Relaxed crystal structures

Hf3C2O2 (R-3m), relaxed in r2SCAN:
{"group": "R-3m", "cell": {"a": 3.266, "c": 30.544}, "sites": [["Hf", "3a", 0, 0, 0], ["Hf", "6c", 0, 0, 0.4226], ["C", "6c", 0, 0, 0.2892], ["O", "6c", 0, 0, 0.1194]]}

Hf3In2B4 (P-3m1), relaxed in r2SCAN:
{"group": "P-3m1", "cell": {"a": 3.177, "c": 14.534}, "sites": [["Hf", "1a", 0, 0, 0], ["Hf", "2c", 0, 0, 0.235], ["B", "2d", "1/3", "2/3", 0.1192], ["B", "2d", "1/3", "2/3", 0.8801], ["In", "2d", "1/3", "2/3", 0.4077]]}

Hf5Sn2B8 (P-3m1), relaxed in r2SCAN:
{"group": "P-3m1", "cell": {"a": 3.166, "c": 21.484}, "sites": [["Hf", "1a", 0, 0, 0], ["Hf", "2c", 0, 0, 0.1613], ["Hf", "2c", 0, 0, 0.3206], ["B", "2d", "1/3", "2/3", 0.0807], ["B", "2d", "1/3", "2/3", 0.9193], ["B", "2d", "1/3", "2/3", 0.2422], ["B", "2d", "1/3", "2/3", 0.7575], ["Sn", "2d", "1/3", "2/3", 0.4352]]}

Hf5Pb2B8 (C2/m), relaxed in r2SCAN:
{"group": "C2/m", "cell": {"a": 5.499, "b": 3.178, "c": 22.721, "beta": 90.76}, "sites": [["Hf", "2a", 0, 0, 0], ["Hf", "4i", 0.0083, 0, 0.1524], ["Hf", "4i", 0.0165, 0, 0.3017], ["B", "4i", 0.3375, 0, 0.0761], ["B", "4i", 0.6708, 0, 0.076], ["B", "4i", 0.3459, 0, 0.2288], ["B", "4i", 0.679, 0, 0.2284], ["Pb", "4i", 0.6839, 0, 0.4206]]}

Hf5Tl2B8 (P-3m1), relaxed in r2SCAN:
{"group": "P-3m1", "cell": {"a": 3.169, "c": 21.867}, "sites": [["Hf", "1a", 0, 0, 0], ["Hf", "2c", 0, 0, 0.1584], ["Hf", "2c", 0, 0, 0.3144], ["B", "2d", "1/3", "2/3", 0.0792], ["B", "2d", "1/3", "2/3", 0.9208], ["B", "2d", "1/3", "2/3", 0.2379], ["B", "2d", "1/3", "2/3", 0.7621], ["Tl", "2d", "1/3", "2/3", 0.4337]]}

Hf5Tl2B8 (R-3m), relaxed in r2SCAN:
{"group": "R-3m", "cell": {"a": 3.171, "c": 65.149}, "sites": [["Hf", "3a", 0, 0, 0], ["Hf", "6c", 0, 0, 0.0532], ["Hf", "6c", 0, 0, 0.1055], ["B", "6c", 0, 0, 0.3599], ["B", "6c", 0, 0, 0.3067], ["B", "6c", 0, 0, 0.4131], ["B", "6c", 0, 0, 0.2535], ["Tl", "6c", 0, 0, 0.4776]]}

Hf5TlPbB8 (P3m1), relaxed in r2SCAN:
{"group": "P3m1", "cell": {"a": 3.172, "c": 22.111}, "sites": [["Hf", "1a", 0, 0, 0], ["Hf", "1a", 0, 0, 0.1565], ["Hf", "1a", 0, 0, 0.3103], ["Hf", "1a", 0, 0, 0.8434], ["Hf", "1a", 0, 0, 0.6898], ["B", "1b", "1/3", "2/3", 0.0782], ["B", "1b", "1/3", "2/3", 0.235], ["B", "1b", "1/3", "2/3", 0.9218], ["B", "1b", "1/3", "2/3", 0.7651], ["B", "1c", "2/3", "1/3", 0.0782], ["B", "1c", "2/3", "1/3", 0.2353], ["B", "1c", "2/3", "1/3", 0.9218], ["B", "1c", "2/3", "1/3", 0.7648], ["Tl", "1b", "1/3", "2/3", 0.4261], ["Pb", "1b", "1/3", "2/3", 0.5707]]}

Hf5Pb2B8 (R-3m), relaxed in r2SCAN:
{"group": "R-3m", "cell": {"a": 3.176, "c": 68.011}, "sites": [["Hf", "3a", 0, 0, 0], ["Hf", "6c", 0, 0, 0.0509], ["Hf", "6c", 0, 0, 0.1008], ["B", "6c", 0, 0, 0.3587], ["B", "6c", 0, 0, 0.3079], ["B", "6c", 0, 0, 0.4096], ["B", "6c", 0, 0, 0.2569], ["Pb", "6c", 0, 0, 0.4736]]}

Hf5TlB8Bi (P3m1), relaxed in PBEsol:
{"group": "P3m1", "cell": {"a": 3.163, "c": 22.188}, "sites": [["Hf", "1a", 0, 0, 0], ["Hf", "1a", 0, 0, 0.1546], ["Hf", "1a", 0, 0, 0.3063], ["Hf", "1a", 0, 0, 0.8456], ["Hf", "1a", 0, 0, 0.6933], ["B", "1b", "1/3", "2/3", 0.0773], ["B", "1b", "1/3", "2/3", 0.232], ["B", "1b", "1/3", "2/3", 0.9228], ["B", "1b", "1/3", "2/3", 0.7682], ["B", "1c", "2/3", "1/3", 0.0773], ["B", "1c", "2/3", "1/3", 0.2322], ["B", "1c", "2/3", "1/3", 0.9228], ["B", "1c", "2/3", "1/3", 0.7679], ["Tl", "1b", "1/3", "2/3", 0.4213], ["Bi", "1b", "1/3", "2/3", 0.5778]]}

Hf5Tl2B8 (P-6m2), relaxed in r2SCAN:
{"group": "P-6m2", "cell": {"a": 3.17, "c": 21.746}, "sites": [["Hf", "1a", 0, 0, 0], ["Hf", "2g", 0, 0, 0.1593], ["Hf", "2g", 0, 0, 0.3161], ["B", "2h", "1/3", "2/3", 0.0796], ["B", "2h", "1/3", "2/3", 0.239], ["B", "2i", "2/3", "1/3", 0.0797], ["B", "2i", "2/3", "1/3", 0.2393], ["Tl", "2h", "1/3", "2/3", 0.4329]]}

Hf5Tl2B8 (P-6m2), relaxed in r2SCAN:
{"group": "P-6m2", "cell": {"a": 3.168, "c": 43.957}, "sites": [["Tl", "1c", "1/3", "2/3", 0], ["Tl", "1d", "1/3", "2/3", 0.5], ["Tl", "2h", "1/3", "2/3", 0.4287], ["Hf", "2g", 0, 0, 0.0573], ["Hf", "2g", 0, 0, 0.1344], ["Hf", "2g", 0, 0, 0.2133], ["Hf", "2g", 0, 0, 0.292], ["Hf", "2g", 0, 0, 0.3694], ["B", "2h", "1/3", "2/3", 0.0951], ["B", "2h", "1/3", "2/3", 0.1739], ["B", "2h", "1/3", "2/3", 0.2526], ["B", "2h", "1/3", "2/3", 0.3315], ["B", "2i", "2/3", "1/3", 0.0949], ["B", "2i", "2/3", "1/3", 0.1739], ["B", "2i", "2/3", "1/3", 0.2526], ["B", "2i", "2/3", "1/3", 0.3316]]}
